Relaxed point defects in Zn2InAgS4 (I-4)

Each is one defect in a periodic cell, named by the atoms that it adds and removes. Nearby atoms may have rearranged, and its site needn't be the most stable one. Unless it was free, the lattice is the bulk crystal's, which may come from another functional.

Zn in place of one S atom (Ag6In6S23Zn13, charge +1, atomic moments summing to 0.6 μB), relaxed in r2SCAN:
48
Lattice="2.8044 -8.4131 -5.5615 2.8044 8.4131 -5.5615 8.4131 -2.8044 5.5615" pbc="T T T"
Zn 5.591 -2.839 -8.354
Ag 8.583 -0.114 -8.171
Zn 5.388 2.986 -8.094
S 6.943 -1.499 -6.977
S 4.3 -4.089 -6.899
S 4.167 1.508 -6.908
Zn 2.892 -2.783 -5.604
Zn 8.449 -2.754 -5.621
In 5.605 0.012 -5.519
Zn 8.425 2.804 -5.544
In 5.592 5.614 -5.546
In 5.686 -5.611 -5.431
S 12.65 -4.332 -4.176
S 7.266 -4.135 -4.188
S 4.065 -1.367 -4.166
S 9.679 -1.333 -4.223
S 7.155 1.4 -4.192
S 4.053 4.234 -4.206
Zn 4.012 -7.247 -4.109
Zn 8.473 -5.548 -2.812
Ag 5.647 -2.798 -2.809
Ag 11.175 -2.789 -2.827
Zn 8.412 0.015 -2.797
Zn 2.826 0.052 -2.788
Ag 5.606 2.835 -2.786
S 9.813 -9.938 -1.41
S 7.072 -6.811 -1.396
S 4.201 -4.326 -1.38
S 9.828 -4.347 -1.359
S 7.061 -1.256 -1.391
S 1.439 -1.245 -1.384
S 4.203 1.291 -1.4
S 9.793 1.284 -1.413
S 7.05 4.379 -1.419
Zn 10.963 5.331 -0.152
Zn 5.607 0.008 -0.069
In 8.429 -8.409 -0.017
In 8.438 -2.796 -0.016
Zn 11.157 0.023 0.014
In 8.321 2.742 -0.045
S 10.042 -7.073 1.333
S 4.345 -1.407 1.342
S 6.893 -4.175 1.365
S 9.946 -1.414 1.385
S 6.829 1.39 1.372
Ag 8.468 -5.632 2.726
Zn 5.626 -2.798 2.743
Ag 8.455 0.077 2.782

Zn in place of one S atom (Ag6In6S23Zn13, charge -1, atomic moments summing to 0.6 μB), loosely relaxed in r2SCAN:
48
Lattice="2.8044 -8.4131 -5.5615 2.8044 8.4131 -5.5615 8.4131 -2.8044 5.5615" pbc="T T T"
Zn 5.506 -2.823 -8.315
Ag 8.583 -0.106 -8.175
Zn 5.495 2.697 -8.148
S 6.925 -1.491 -6.969
S 4.334 -4.126 -6.836
S 4.042 1.531 -6.788
Zn 8.455 -2.717 -5.605
Zn 8.368 2.824 -5.577
In 5.524 5.63 -5.579
Zn 2.895 -2.878 -5.541
In 5.551 0.015 -5.538
In 5.718 -5.824 -5.296
S 12.606 -4.339 -4.194
S 7.309 -4.107 -4.202
S 4.069 -1.403 -4.153
S 9.714 -1.315 -4.215
S 7.16 1.362 -4.209
S 3.991 4.269 -4.186
Zn 3.926 -7.17 -4.024
Ag 5.615 2.878 -2.866
Zn 8.44 -5.543 -2.815
Ag 5.615 -2.897 -2.789
Ag 11.171 -2.813 -2.784
Zn 8.399 -0.024 -2.789
Ag 11.199 2.753 -2.828
Zn 2.823 -0.006 -2.748
S 4.3 1.244 -1.502
S 9.766 -9.968 -1.395
S 7.062 -6.803 -1.371
S 1.371 -1.282 -1.428
S 7.062 -1.323 -1.387
S 9.728 1.267 -1.38
S 7.024 4.385 -1.422
S 9.834 -4.409 -1.321
S 4.107 -4.331 -1.342
Zn 5.59 -0.029 -0.091
In 8.475 -8.374 -0.006
In 8.448 -2.842 0.007
In 8.275 2.75 -0.012
Zn 11.093 5.496 0.028
Zn 11.066 0.027 0.101
S 4.316 -1.422 1.326
S 10.023 -7.093 1.425
S 6.845 -4.186 1.359
S 6.789 1.354 1.385
S 9.882 -1.446 1.465
Zn 5.601 -2.78 2.744
Ag 8.415 0.107 2.879

Zn in place of one S atom (Ag6In6S23Zn13, charge -3, atomic moments summing to 0.7 μB), loosely relaxed in r2SCAN:
48
Lattice="2.8044 -8.4131 -5.5615 2.8044 8.4131 -5.5615 8.4131 -2.8044 5.5615" pbc="T T T"
Zn 5.539 -2.861 -8.342
Ag 8.727 -0.119 -8.094
Zn 5.579 2.764 -7.997
S 7.137 -1.733 -7.088
S 3.75 1.805 -6.951
S 4.325 -4.127 -6.855
In 5.736 0.277 -6.144
Zn 8.469 -2.841 -5.582
Zn 2.966 -2.785 -5.547
In 5.483 -5.939 -5.195
S 4.193 -1.217 -4.388
S 12.698 -4.319 -4.238
S 7.258 -4.17 -4.184
S 9.688 -1.336 -4.242
S 7.187 1.423 -4.239
S 3.999 4.246 -4.237
Zn 3.792 -7.366 -3.673
Ag 5.558 -2.756 -2.953
Zn 2.923 -0.033 -2.88
Zn 8.385 0.024 -2.851
Ag 11.235 2.658 -2.872
Ag 5.576 2.808 -2.875
Zn 8.426 -5.543 -2.793
Ag 11.242 -2.832 -2.846
S 1.444 -1.321 -1.557
S 4.22 1.25 -1.462
S 7.034 4.346 -1.462
S 9.787 -10.001 -1.362
S 9.843 -4.366 -1.351
S 7.068 -1.293 -1.426
S 9.654 1.347 -1.402
S 7.126 -6.789 -1.286
S 4.205 -4.214 -1.305
Zn 5.6 0.006 -0.124
Zn 5.615 -5.534 0.043
In 8.471 -2.787 -0.026
In 2.727 -2.735 -0.011
Zn 0.135 -0.049 -0.014
In 8.276 2.811 0.021
In 8.54 -8.394 0.059
Zn 10.934 0.115 0.104
S 4.378 -1.406 1.314
S 10.144 -7.079 1.389
S 6.926 -4.139 1.385
S 6.778 1.365 1.389
S 9.848 -1.409 1.486
Zn 5.616 -2.774 2.761
Ag 8.356 0.122 2.924

Zn in place of one Ag atom (Ag5In6S24Zn13, charge +1), relaxed in r2SCAN:
48
Lattice="2.8044 -8.4131 -5.5615 2.8044 8.4131 -5.5615 8.4131 -2.8044 5.5615" pbc="T T T"
Zn 5.607 -2.818 -8.326
S 4.215 -4.07 -6.954
S 4.24 1.543 -6.956
S 6.975 -1.521 -6.94
In 5.597 -5.58 -5.567
Zn 8.369 -2.812 -5.568
In 5.579 -0.002 -5.56
In 11.21 0.005 -5.557
Zn 2.824 2.773 -5.553
Zn 8.413 2.821 -5.535
S 4.074 -6.99 -4.224
S 12.779 -4.263 -4.207
S 7.15 -4.239 -4.182
S 4.061 -1.39 -4.183
S 9.633 -1.372 -4.209
S 7.061 1.453 -4.081
S 4.175 4.15 -4.097
Ag 5.611 -8.392 -2.782
Zn 2.819 -5.614 -2.805
Zn 8.397 -5.606 -2.755
Ag 5.613 -2.807 -2.764
Ag 11.215 -2.802 -2.807
Zn 2.824 0.013 -2.805
Zn 5.615 2.801 -2.782
Zn 8.424 -0.002 -2.749
S 4.27 1.37 -1.471
S 6.944 4.249 -1.464
S 9.732 -9.997 -1.365
S 4.186 -4.366 -1.375
S 9.788 -4.337 -1.38
S 7.039 -1.257 -1.37
S 1.475 -1.245 -1.369
S 9.824 1.262 -1.363
S 7.012 -6.863 -1.35
Zn 11.198 -5.613 -0.005
In 2.842 -2.805 -0.014
In 8.42 -2.807 0.007
Zn 5.637 0.021 -0.01
In 8.414 2.77 0.007
S 9.959 -7.045 1.375
S 6.871 -4.182 1.391
S 4.353 -1.396 1.358
S 9.958 -1.415 1.391
S 6.856 1.433 1.39
Zn 5.582 -2.808 2.747
Ag 8.446 -5.593 2.791
Ag 8.369 -0.031 2.81
Zn 8.411 -2.813 5.54

Zn in place of one In atom (Ag6In5S24Zn13, charge -1), relaxed in r2SCAN:
48
Lattice="2.8044 -8.4131 -5.5615 2.8044 8.4131 -5.5615 8.4131 -2.8044 5.5615" pbc="T T T"
Zn 5.642 -2.753 -8.294
Ag 8.375 -0.035 -8.288
Zn 5.58 2.764 -8.304
S 4.234 -4.065 -6.942
S 6.919 -1.486 -6.858
S 4.303 1.5 -6.864
In 5.605 -5.607 -5.562
Zn 8.377 -2.762 -5.586
Zn 5.608 0.003 -5.57
Zn 2.843 2.769 -5.583
In 5.607 5.593 -5.562
Zn 2.817 8.399 -5.559
Zn 2.855 -2.763 -5.535
In 11.222 0.005 -5.548
Zn 8.354 2.752 -5.539
S 4.121 -1.299 -4.266
S 7.091 1.298 -4.258
S 4.067 -6.989 -4.188
S 7.15 -4.228 -4.185
S 12.76 -4.234 -4.185
S 9.684 -1.383 -4.179
S 4.047 4.252 -4.177
Zn 8.407 -5.603 -2.787
Ag 5.565 -2.754 -2.821
Zn 2.848 -0.027 -2.831
Zn 8.371 0.027 -2.83
Ag 5.645 2.772 -2.835
Ag 11.219 2.794 -2.777
Zn 8.403 5.596 -2.779
Ag 11.255 -2.759 -2.727
S 9.786 -9.965 -1.372
S 7.043 -6.869 -1.374
S 9.786 -4.352 -1.376
S 4.187 -4.341 -1.389
S 1.448 -1.259 -1.389
S 7.037 -1.261 -1.375
S 9.778 1.242 -1.382
S 4.175 1.267 -1.381
S 7.021 4.344 -1.379
In 8.409 -2.811 -0.002
Zn 5.596 -0.006 -0.008
In 8.421 2.804 -0.012
S 9.984 -7.04 1.376
S 6.85 -4.195 1.367
S 4.34 -1.428 1.385
S 9.95 -1.43 1.376
S 6.864 1.429 1.363
Ag 8.413 0.004 2.785

In in place of one S atom (Ag6In7S23Zn12, charge +1), loosely relaxed in r2SCAN:
48
Lattice="2.8044 -8.4131 -5.5615 2.8044 8.4131 -5.5615 8.4131 -2.8044 5.5615" pbc="T T T"
Zn 5.554 -2.861 -8.374
Ag 8.696 -0.211 -8.069
Zn 5.254 3.083 -7.978
S 6.923 -1.504 -6.997
S 4.343 -4.088 -6.86
S 4.114 1.5 -6.879
Zn 8.496 -2.729 -5.655
Zn 2.937 -2.77 -5.597
In 5.566 5.632 -5.555
In 5.602 0.013 -5.513
In 5.794 -5.581 -5.339
S 9.72 -1.315 -4.251
S 12.539 -4.432 -4.19
S 7.366 -4.053 -4.168
S 7.184 1.39 -4.216
S 4.039 4.238 -4.229
In 3.948 -7.298 -4.117
S 4.065 -1.343 -4.14
Ag 5.619 2.84 -2.859
Zn 8.507 -5.534 -2.821
Ag 5.651 -2.807 -2.824
Ag 11.167 -2.803 -2.845
Zn 8.43 -0.009 -2.818
Zn 2.841 0.097 -2.755
S 7.051 4.376 -1.461
S 9.802 -9.947 -1.432
S 7.091 -6.789 -1.407
S 4.186 -4.309 -1.387
S 7.076 -1.266 -1.402
S 1.421 -1.201 -1.361
S 4.26 1.322 -1.423
S 9.789 1.278 -1.438
S 9.852 -4.355 -1.342
Zn 5.602 -0.005 -0.103
In 8.247 2.678 -0.088
Zn 10.823 5.254 -0.146
In 8.459 -8.384 -0.035
Zn 5.625 -5.601 -0.004
In 8.455 -2.796 -0.022
Zn 11.102 0.022 0.038
S 10.057 -7.056 1.339
S 6.906 -4.186 1.344
S 4.347 -1.421 1.315
S 9.92 -1.411 1.415
S 6.804 1.346 1.382
Ag 8.481 -5.607 2.749
Zn 5.634 -2.811 2.708
Ag 8.47 0.123 2.83

In in place of one S atom (Ag6In7S23Zn12, charge +3), loosely relaxed in r2SCAN:
48
Lattice="2.8044 -8.4131 -5.5615 2.8044 8.4131 -5.5615 8.4131 -2.8044 5.5615" pbc="T T T"
In 6.294 0.725 -9.121
Zn 5.565 -2.821 -8.432
Ag 8.716 -0.176 -8.022
Zn 5.277 3.265 -7.954
S 4.264 -4.099 -6.997
S 6.889 -1.478 -6.964
S 4.22 1.538 -6.914
In 6.183 -5.229 -6.042
Zn 2.888 -2.757 -5.628
Zn 8.507 -2.697 -5.558
Zn 8.416 2.819 -5.484
In 5.633 5.617 -5.48
In 5.612 0.047 -5.417
S 12.709 -4.253 -4.269
S 7.228 -4.11 -4.179
S 4.067 -1.392 -4.188
S 9.693 -1.289 -4.187
S 4.063 4.213 -4.189
S 7.132 1.455 -4.105
Ag 11.249 -2.751 -2.851
Zn 2.774 -0.004 -2.868
Zn 8.464 -5.557 -2.806
Ag 5.62 -2.754 -2.779
Zn 8.404 0.036 -2.762
Ag 5.494 2.803 -2.637
S 9.784 -9.917 -1.455
S 7.07 -6.764 -1.357
S 9.865 -4.331 -1.427
S 1.499 -1.326 -1.429
S 7.075 -1.274 -1.385
S 4.161 1.107 -1.35
S 9.802 1.306 -1.401
S 7.012 4.396 -1.413
S 4.237 -4.278 -1.328
Zn 10.865 5.155 -0.54
In 8.285 2.736 -0.076
In 8.42 -8.388 -0.017
In 8.447 -2.839 -0.045
Zn 5.695 -0.054 0.012
Zn 11.129 0.034 0.024
S 10.076 -7.071 1.28
S 6.928 -4.19 1.386
S 4.36 -1.398 1.388
S 9.951 -1.438 1.352
S 6.838 1.417 1.384
Ag 8.495 -5.689 2.708
Zn 5.625 -2.824 2.716
Ag 8.443 0.013 2.706

In in place of one S atom (Ag6In7S23Zn12, charge -1), loosely relaxed in r2SCAN:
48
Lattice="2.8044 -8.4131 -5.5615 2.8044 8.4131 -5.5615 8.4131 -2.8044 5.5615" pbc="T T T"
Zn 5.47 -2.767 -8.374
Ag 8.69 -0.218 -7.949
Zn 5.642 2.76 -7.921
S 4.282 -4.068 -6.92
S 6.89 -1.527 -6.936
S 4.017 1.59 -6.76
Zn 2.849 -2.869 -5.562
Zn 8.445 -2.744 -5.581
In 5.534 0.045 -5.56
In 5.657 -5.737 -5.451
Zn 8.415 2.822 -5.532
In 5.508 5.698 -5.529
S 12.605 -4.295 -4.271
S 7.271 -4.142 -4.215
S 4.06 -1.402 -4.195
S 9.699 -1.329 -4.203
S 7.155 1.363 -4.213
S 3.976 4.297 -4.181
In 3.917 -7.239 -3.93
Ag 11.186 2.588 -2.927
Ag 5.594 2.876 -2.887
Zn 8.426 -5.547 -2.816
Ag 5.608 -2.875 -2.834
Ag 11.219 -2.795 -2.783
Zn 2.815 -0.014 -2.794
Zn 8.382 -0.028 -2.787
S 1.39 -1.408 -1.582
S 4.272 1.238 -1.526
S 9.768 -9.995 -1.405
S 7.038 -1.317 -1.385
S 9.694 1.271 -1.373
S 6.993 4.386 -1.438
S 7.121 -6.803 -1.31
S 9.819 -4.374 -1.345
S 4.189 -4.218 -1.213
Zn 5.57 -0.007 -0.095
Zn 11.222 5.412 -0.136
In 8.516 -8.417 0.031
In 8.429 -2.828 0.008
In 8.248 2.768 -0.013
Zn 11.03 0.056 0.122
S 10.129 -7.183 1.421
S 6.876 -4.183 1.404
S 4.309 -1.368 1.367
S 6.772 1.364 1.374
S 9.855 -1.432 1.47
Zn 5.591 -2.777 2.747
Ag 8.361 0.094 2.879

In in place of one S atom (Ag6In7S23Zn12, charge -3), loosely relaxed in r2SCAN:
48
Lattice="2.8044 -8.4131 -5.5615 2.8044 8.4131 -5.5615 8.4131 -2.8044 5.5615" pbc="T T T"
Zn 5.544 -2.981 -8.218
Zn 5.322 3.157 -8.25
Ag 8.485 -0.104 -8.128
S 7.107 -1.945 -6.887
S 3.941 1.799 -6.873
S 4.26 -4.211 -6.762
In 6.093 0.404 -6.489
Zn 2.863 8.194 -5.593
Zn 8.517 -2.979 -5.459
Zn 2.972 -2.72 -5.52
In 5.519 5.647 -5.497
In 5.624 -5.901 -5.17
S 4.274 -1.151 -4.477
S 7.157 1.353 -4.317
S 12.687 -4.439 -4.15
S 9.73 -1.39 -4.186
S 3.996 4.192 -4.173
S 7.246 -4.229 -4.044
In 3.65 -7.15 -3.767
Ag 5.463 -2.729 -2.963
Zn 2.99 -0.078 -2.918
Zn 8.351 -0.028 -2.883
Ag 5.614 2.732 -2.876
Ag 11.377 -2.792 -2.762
Zn 8.344 5.624 -2.768
Zn 8.429 -5.622 -2.69
Ag 10.925 2.888 -2.66
S 1.485 -1.349 -1.539
S 9.864 -4.338 -1.384
S 7.032 -1.314 -1.421
S 4.228 1.219 -1.43
S 9.644 1.209 -1.361
S 7.054 4.23 -1.395
S 9.729 -10.067 -1.326
S 7.106 -6.875 -1.263
S 4.145 -4.207 -1.315
Zn 5.571 -0.064 -0.072
Zn 5.588 -5.565 -0.008
In 8.456 -2.814 -0.042
In 8.553 -8.41 0.11
Zn 10.997 -0.004 0.146
In 8.288 2.678 0.085
S 6.815 -4.088 1.322
S 9.802 -6.696 1.367
S 4.313 -1.405 1.399
S 6.761 1.293 1.448
S 9.833 -1.471 1.512
Ag 8.345 0.025 2.98

In in place of one S atom (Ag6In7S23Zn12, charge +2, atomic moments summing to 0.6 μB), relaxed in r2SCAN:
48
Lattice="2.8044 -8.4131 -5.5615 2.8044 8.4131 -5.5615 8.4131 -2.8044 5.5615" pbc="T T T"
Zn 5.582 -2.836 -8.397
Ag 8.704 -0.223 -7.998
Zn 5.265 3.136 -7.951
S 6.915 -1.519 -6.969
S 4.276 -4.056 -6.931
S 4.152 1.501 -6.906
In 5.787 -5.501 -5.581
Zn 8.458 -2.753 -5.615
Zn 2.895 -2.748 -5.595
In 5.606 0.024 -5.503
Zn 8.428 2.809 -5.53
In 5.603 5.602 -5.502
S 12.63 -4.33 -4.209
S 7.264 -4.124 -4.177
S 4.071 -1.358 -4.161
S 9.674 -1.331 -4.22
S 7.164 1.402 -4.19
S 4.044 4.217 -4.21
In 4.05 -7.349 -4.078
Zn 8.484 -5.547 -2.811
Ag 5.645 -2.78 -2.806
Ag 11.174 -2.786 -2.842
Zn 8.409 0.013 -2.793
Zn 2.825 0.073 -2.821
Ag 5.621 2.832 -2.798
S 9.806 -9.922 -1.423
S 7.089 -6.792 -1.378
S 4.212 -4.3 -1.363
S 9.836 -4.34 -1.368
S 7.059 -1.254 -1.387
S 1.482 -1.226 -1.36
S 4.225 1.276 -1.419
S 9.794 1.291 -1.42
S 7.043 4.383 -1.423
Zn 10.807 5.154 -0.37
Zn 5.623 0 -0.06
In 8.283 2.712 -0.061
In 8.428 -8.401 0.013
In 8.434 -2.801 -0.024
Zn 11.127 0.012 0.012
S 10.064 -7.068 1.335
S 6.908 -4.183 1.375
S 4.348 -1.398 1.358
S 9.929 -1.415 1.384
S 6.819 1.383 1.382
Zn 5.627 -2.809 2.731
Ag 8.493 -5.622 2.756
Ag 8.459 0.076 2.769

In in place of one S atom (Ag6In7S23Zn12, charge -2, atomic moments summing to 0.6 μB), loosely relaxed in r2SCAN:
48
Lattice="2.8044 -8.4131 -5.5615 2.8044 8.4131 -5.5615 8.4131 -2.8044 5.5615" pbc="T T T"
Zn 5.532 -2.95 -8.303
Zn 5.353 3.048 -8.101
Ag 8.665 -0.242 -7.993
S 7.05 -1.878 -6.914
S 3.91 1.708 -6.887
S 4.265 -4.17 -6.82
In 6.032 0.372 -6.347
Zn 8.488 -2.949 -5.489
Zn 2.99 -2.704 -5.54
In 5.509 5.674 -5.529
In 5.56 -5.801 -5.2
S 4.253 -1.142 -4.441
S 7.156 1.381 -4.288
S 12.669 -4.409 -4.193
S 9.699 -1.388 -4.2
S 4.001 4.202 -4.217
S 7.244 -4.209 -4.061
In 3.82 -7.306 -3.661
Ag 5.485 -2.724 -2.956
Zn 2.939 -0.049 -2.904
Zn 8.351 -0.029 -2.867
Ag 5.562 2.736 -2.861
Ag 11.273 -2.848 -2.797
Ag 11.102 2.779 -2.751
Zn 8.367 5.588 -2.781
Zn 8.436 -5.613 -2.715
S 1.439 -1.294 -1.504
S 7.012 -1.285 -1.413
S 4.159 1.261 -1.4
S 9.658 1.251 -1.396
S 7.023 4.254 -1.414
S 9.722 -10.038 -1.342
S 7.105 -6.849 -1.259
S 9.828 -4.348 -1.344
S 4.156 -4.21 -1.317
Zn 5.543 -0.013 -0.079
Zn 5.599 -5.543 0.023
In 8.431 -2.787 -0.03
In 8.284 2.703 0.048
Zn 11.203 5.47 -0.01
In 8.513 -8.415 0.088
Zn 10.983 0.026 0.1
S 9.979 -6.886 1.37
S 6.868 -4.135 1.362
S 4.335 -1.437 1.367
S 6.768 1.319 1.426
S 9.842 -1.434 1.484
Ag 8.345 0.031 2.947

In in place of one Ag atom (Ag5In7S24Zn12, charge +2), loosely relaxed in r2SCAN:
48
Lattice="2.8044 -8.4131 -5.5615 2.8044 8.4131 -5.5615 8.4131 -2.8044 5.5615" pbc="T T T"
Zn 5.57 -2.774 -8.288
S 4.202 -4.067 -6.954
S 4.236 1.543 -6.959
S 6.996 -1.525 -6.945
In 5.535 -0.054 -5.609
In 5.545 -5.542 -5.509
Zn 8.346 -2.767 -5.509
S 4.066 -7 -4.197
S 7.154 -4.239 -4.175
S 12.785 -4.24 -4.198
S 4.062 -1.409 -4.179
S 9.659 -1.37 -4.194
S 7.128 1.375 -4.168
S 4.1 4.235 -4.181
Zn 2.768 -0.023 -2.859
Ag 5.615 -8.382 -2.775
Zn 2.804 -5.613 -2.809
Ag 5.614 -2.818 -2.767
Ag 11.214 -2.809 -2.792
In 5.61 2.804 -2.775
Zn 8.396 -5.606 -2.746
Zn 8.454 -0.049 -2.719
S 9.744 -9.99 -1.365
S 7.018 -6.867 -1.356
S 4.182 -4.372 -1.389
S 9.794 -4.347 -1.387
S 7.036 -1.274 -1.374
S 1.45 -1.236 -1.381
S 4.181 1.285 -1.39
S 9.832 1.265 -1.38
S 7.034 4.327 -1.38
In 2.883 -2.751 -0.076
In 8.413 -8.402 0.004
Zn 11.184 -5.616 -0.003
Zn 5.65 -5.549 -0.022
In 8.425 -2.823 -0.008
Zn 11.191 -0.075 -0.032
Zn 5.687 -0.022 0.034
In 8.466 2.732 0.065
S 9.959 -7.044 1.375
S 6.883 -4.184 1.389
S 4.345 -1.387 1.368
S 9.931 -1.412 1.382
S 6.857 1.436 1.402
Zn 5.635 -2.769 2.711
Ag 8.453 -5.597 2.772
Ag 8.368 -0.027 2.813
Zn 8.414 -2.793 5.542

In in place of one Ag atom (Ag5In7S24Zn12, charge +1, atomic moments summing to 0.7 μB), relaxed in r2SCAN:
48
Lattice="2.8044 -8.4131 -5.5615 2.8044 8.4131 -5.5615 8.4131 -2.8044 5.5615" pbc="T T T"
Zn 5.586 -2.791 -8.311
Zn 5.598 2.811 -8.34
S 7.003 -1.556 -6.955
S 4.223 -4.061 -6.931
S 4.232 1.537 -6.946
In 5.579 -0.047 -5.611
In 11.212 0.002 -5.562
In 5.559 -5.582 -5.508
Zn 8.375 -2.774 -5.517
S 4.033 4.288 -4.255
S 4.045 -6.989 -4.166
S 7.153 -4.232 -4.176
S 12.788 -4.224 -4.175
S 4.057 -1.39 -4.191
S 9.677 -1.382 -4.185
S 7.194 1.316 -4.238
Ag 5.612 -8.397 -2.783
Zn 8.414 -5.609 -2.775
Ag 5.608 -2.799 -2.769
Ag 11.216 -2.815 -2.789
Zn 2.769 -0.016 -2.831
In 5.598 2.797 -2.777
Zn 8.45 -0.039 -2.75
S 9.784 -9.955 -1.37
S 7.042 -6.869 -1.389
S 4.181 -4.353 -1.376
S 9.788 -4.347 -1.383
S 7.037 -1.257 -1.374
S 1.41 -1.239 -1.401
S 9.797 1.268 -1.386
S 4.12 1.215 -1.307
S 7.086 4.375 -1.315
In 2.833 -2.749 -0.065
Zn 11.219 -11.203 -0.004
Zn 5.647 -5.586 -0.037
Zn 11.187 -5.615 0
In 8.418 -2.813 -0.007
Zn 5.654 -0.034 0.049
Zn 11.191 -0.044 -0.042
In 8.465 2.775 0.055
S 9.955 -7.044 1.378
S 6.86 -4.181 1.372
S 4.346 -1.428 1.388
S 9.947 -1.412 1.371
S 6.872 1.432 1.381
Ag 8.422 -5.606 2.765
Zn 5.636 -2.781 2.762
Ag 8.405 0 2.797

In in place of one Zn atom (Ag6In7S24Zn11, charge +1), relaxed in r2SCAN:
48
Lattice="2.8044 -8.4131 -5.5615 2.8044 8.4131 -5.5615 8.4131 -2.8044 5.5615" pbc="T T T"
Zn 5.631 -2.842 -8.308
Ag 8.456 -0.036 -8.289
Zn 5.574 2.835 -8.296
S 4.227 -4.071 -6.929
S 6.982 -1.546 -6.939
S 4.231 1.544 -6.929
In 5.675 -5.559 -5.588
Zn 2.819 -2.786 -5.555
Zn 8.428 -2.781 -5.563
In 5.621 0.005 -5.56
In 11.169 0.067 -5.534
Zn 8.403 2.799 -5.549
In 5.641 5.547 -5.535
S 7.174 -4.199 -4.183
S 4.084 -1.378 -4.192
S 9.674 -1.36 -4.186
S 7.147 1.384 -4.18
S 4.045 4.225 -4.191
S 4.144 -6.919 -4.116
S 12.67 -4.298 -4.117
Zn 8.409 -5.591 -2.791
Ag 5.617 -2.792 -2.773
Zn 2.843 0.023 -2.833
Zn 8.398 0.004 -2.786
Ag 5.6 2.81 -2.777
Ag 11.176 2.751 -2.825
Zn 8.372 5.574 -2.825
Ag 11.164 -2.763 -2.724
S 9.716 -9.873 -1.456
S 1.489 -1.343 -1.458
S 7.025 -6.836 -1.385
S 4.201 -4.353 -1.384
S 9.785 -4.365 -1.369
S 7.042 -1.259 -1.378
S 9.782 1.249 -1.376
S 4.175 1.25 -1.382
S 7.031 4.357 -1.379
In 8.408 -2.812 -0.013
Zn 5.602 -0.021 -0.02
Zn 11.201 -0.014 0.001
In 8.349 2.748 -0.038
S 9.981 -7.04 1.367
S 6.866 -4.182 1.371
S 4.335 -1.429 1.363
S 9.949 -1.438 1.37
S 6.828 1.414 1.373
Ag 8.45 0.048 2.725
In 8.407 -2.803 5.555

In in place of one Zn atom (Ag6In7S24Zn11, charge -1), loosely relaxed in r2SCAN:
48
Lattice="2.8044 -8.4131 -5.5615 2.8044 8.4131 -5.5615 8.4131 -2.8044 5.5615" pbc="T T T"
Zn 5.627 -2.863 -8.289
S 7.024 -1.569 -6.958
S 4.238 -4.074 -6.899
S 4.227 1.588 -6.934
Zn 2.815 -2.799 -5.551
Zn 8.448 -2.773 -5.556
In 5.635 0.003 -5.621
In 5.619 5.543 -5.592
In 5.678 -5.568 -5.538
Zn 8.4 2.813 -5.53
S 7.232 -4.178 -4.165
S 4.117 -1.381 -4.228
S 9.684 -1.342 -4.179
S 7.154 1.373 -4.178
S 4.044 4.219 -4.194
S 4.152 -6.888 -4.089
S 12.601 -4.398 -4.032
Ag 5.642 -8.423 -2.764
Zn 8.424 -5.597 -2.768
Ag 5.621 -2.806 -2.795
Zn 2.889 -0.007 -2.829
Zn 8.401 -0.005 -2.772
Ag 5.616 2.821 -2.782
Ag 11.175 2.752 -2.818
Zn 8.346 5.628 -2.808
Zn 2.8 -5.564 -2.742
Ag 11.198 -2.747 -2.749
S 9.655 -9.784 -1.51
S 1.553 -1.383 -1.529
S 6.99 -6.791 -1.382
S 4.231 -4.358 -1.374
S 9.801 -4.354 -1.358
S 7.029 -1.254 -1.369
S 9.785 1.239 -1.374
S 4.195 1.26 -1.388
S 7.024 4.376 -1.377
In 8.351 -8.329 -0.018
In 8.398 -2.822 -0.002
Zn 5.565 -0.032 -0.016
Zn 11.19 -0.011 0.01
In 8.32 2.728 -0.009
In 11.161 5.568 -0.026
S 4.292 -1.44 1.342
S 9.971 -7.047 1.361
S 6.841 -4.166 1.407
S 9.969 -1.457 1.384
S 6.781 1.364 1.394
Ag 8.482 0.054 2.735
